Relaxed crystal structures

Zn2GaO2N (Cmc21), relaxed in r2SCAN:
{"group": "Cmc2_1", "cell": {"a": 9.607, "b": 5.59, "c": 5.229}, "sites": [["Zn", "8b", 0.1613, 0.1707, 0], ["Ga", "4a", 0, 0.3443, 0.4941], ["O", "8b", 0.1602, 0.1729, 0.6118], ["N", "4a", 0, 0.3433, 0.1331]]}

Zn2GaO2N (P63mc), relaxed in r2SCAN:
{"group": "P6_3mc", "cell": {"a": 3.206, "c": 15.691}, "sites": [["Ga", "2b", "1/3", "2/3", 0], ["O", "2b", "1/3", "2/3", 0.1237], ["Zn", "2b", "1/3", "2/3", 0.6689], ["O", "2b", "1/3", "2/3", 0.7922], ["Zn", "2b", "1/3", "2/3", 0.3391], ["N", "2b", "1/3", "2/3", 0.4668]]}

Zn3GaO3N (P3m1), relaxed in r2SCAN:
{"group": "P3m1", "cell": {"a": 3.211, "c": 10.462}, "sites": [["Ga", "1b", "1/3", "2/3", 0], ["O", "1b", "1/3", "2/3", 0.1864], ["Zn", "1c", "2/3", "1/3", 0.2524], ["O", "1c", "2/3", "1/3", 0.4383], ["Zn", "1b", "1/3", "2/3", 0.5046], ["O", "1b", "1/3", "2/3", 0.6906], ["Zn", "1c", "2/3", "1/3", 0.759], ["N", "1c", "2/3", "1/3", 0.9515]]}

SrZnO2 (P3121), relaxed in r2SCAN:
{"group": "P3_121", "cell": {"a": 5.68, "c": 6.517}, "sites": [["Sr", "3a", 0.3485, 0, "1/3"], ["Zn", "3b", 0.4061, 0, "5/6"], ["O", "6c", 0.0986, 0.6866, 0.9464]]}
